Relaxed crystal structures

LaAlAs2 (I-42d), relaxed in HSE06+D3:
{"group": "I-42d", "cell": {"a": 7.085, "c": 7.475}, "sites": [["La", "4a", 0, 0, 0], ["Al", "4b", 0, 0, 0.5], ["As", "8d", 0.3125, 0.25, 0.125]]}

LaAlN2 (I-42d), relaxed in HSE06+D3:
{"group": "I-42d", "cell": {"a": 5.534, "c": 7.027}, "sites": [["La", "4a", 0, 0, 0], ["Al", "4b", 0, 0, 0.5], ["N", "8d", 0.3281, 0.25, 0.125]]}
